Relaxed surfaces of In2AsSb (P-4m2)

Miller indices refer to the conventional cell with roughly a = 4.4 Å, c = 6.2 Å. A slab's termination, or an adsorbate's site, needn't be the most stable one. Unless it was free, the lattice is the bulk crystal's, which may come from another functional.

A (100) slab (4 As, 8 In and 4 Sb atoms), relaxed in r2SCAN+rVV10 with the first 8 atoms held:
16
Lattice="4.4563 0 0 0 6.3086 0 0 0 29.9371" pbc="T T F"
As 0 0 11.626
In 2.228 1.471 11.626
Sb 2.228 3.154 13.854
In 0 4.838 13.854
As 0 0 16.083
In 2.228 1.471 16.083
Sb 2.228 3.154 18.311
In 0 4.838 18.311
As 0 6.057 7.002
In 2.228 1.028 7.593
Sb 2.228 3.169 9.377
In 0 4.863 9.377
As 0 0.072 20.473
In 2.228 1.565 20.67
In 0 4.377 22.156
Sb 2.228 3.004 23.12

A (112) slab (7 As, 14 In and 7 Sb atoms), relaxed in r2SCAN+rVV10:
28
Lattice="6.3022 0 0 0 8.9172 0 0 0 27.8662" pbc="T T F"
Sb 3.303 2.312 6.854
As 3.237 6.589 7.091
In 2.082 8.854 7.714
In 1.829 4.496 7.811
In 4.651 6.598 9.342
Sb 6.2 0.025 9.448
In 4.558 2.315 9.402
As 6.181 4.431 9.556
As 3.066 2.213 11.652
In 1.519 4.388 11.678
Sb 3.092 6.711 11.695
In 1.459 0.074 11.782
In 4.619 2.153 13.825
As 6.201 0.009 13.933
Sb 6.192 4.468 13.933
In 4.619 6.782 14.041
In 1.459 8.861 16.085
Sb 3.092 2.224 16.171
In 1.519 4.547 16.188
As 3.066 6.722 16.214
As 6.181 4.505 18.311
Sb 6.2 8.91 18.418
In 4.651 2.337 18.525
In 4.558 6.62 18.464
In 1.829 4.439 20.055
In 2.082 0.082 20.152
As 3.237 2.346 20.776
Sb 3.303 6.624 21.013

A (110) slab (5 As, 10 In and 5 Sb atoms), relaxed in r2SCAN+rVV10:
20
Lattice="6.3086 0 0 0 6.3022 0 0 0 30.0955" pbc="T T F"
Sb 3.399 0.279 8.473
In 1.589 4.588 8.49
As 6.054 2.93 8.793
In 1.489 1.497 10.307
In 4.805 4.823 10.303
Sb 3.144 3.169 11.865
As 0.006 6.299 11.936
In 4.843 1.612 13.457
In 1.476 4.717 13.488
Sb 3.154 0.029 15.048
As 0 3.157 15.048
In 1.466 1.612 16.638
In 4.832 4.717 16.608
Sb 3.164 3.169 18.23
As 6.303 6.299 18.16
In 4.82 1.497 19.788
In 1.504 4.823 19.792
As 0.254 2.93 21.302
Sb 2.909 0.279 21.622
In 4.719 4.588 21.606

A (113) slab (14 As, 28 In and 14 Sb atoms), relaxed in r2SCAN+rVV10 with the first 22 atoms held:
56
Lattice="6.3022 0 0 0 22.73 0 0 0 26.584" pbc="T T F"
In 1.576 7.498 11.194
In 4.727 18.863 11.194
As 3.151 9.625 11.543
As 0 20.99 11.543
In 4.727 0.387 11.892
In 1.576 11.752 11.892
Sb 0 2.632 12.417
Sb 3.151 13.997 12.417
In 4.727 4.877 12.943
In 1.576 16.242 12.943
As 0 7.004 13.292
As 3.151 18.369 13.292
In 4.727 9.131 13.641
In 1.576 20.496 13.641
Sb 3.151 0.011 14.167
Sb 0 11.376 14.167
In 1.576 2.256 14.692
In 4.727 13.621 14.692
As 3.151 4.383 15.041
As 0 15.748 15.041
In 1.576 6.509 15.39
In 4.727 17.874 15.39
Sb 5.55 21.125 7.341
As 0.076 3.232 7.849
As 3.645 14.618 7.858
In 4.938 1.048 8.255
Sb 0.232 8 8.644
In 2.629 12.209 8.555
In 2.428 16.716 8.745
Sb 3.466 19.509 8.736
In 5.321 5.463 8.855
In 1.364 21.347 9.316
In 4.663 10.072 9.372
As 0.152 12.134 9.699
As 2.921 0.757 9.881
In 1.512 2.987 10.078
In 4.977 14.324 10.16
Sb 0.191 16.722 10.542
Sb 3.146 5.227 10.61
Sb 3.146 8.78 15.974
Sb 0.191 20.015 16.042
In 4.977 22.414 16.424
In 1.512 11.02 16.506
As 2.921 13.25 16.703
As 0.152 1.873 16.885
In 4.663 3.936 17.212
In 1.364 15.39 17.268
In 5.321 8.544 17.729
Sb 3.466 17.229 17.848
In 2.428 20.021 17.839
Sb 0.232 6.007 17.94
In 2.629 1.798 18.029
In 4.938 12.959 18.329
As 0.076 10.775 18.735
As 3.645 22.119 18.726
Sb 5.55 15.612 19.243
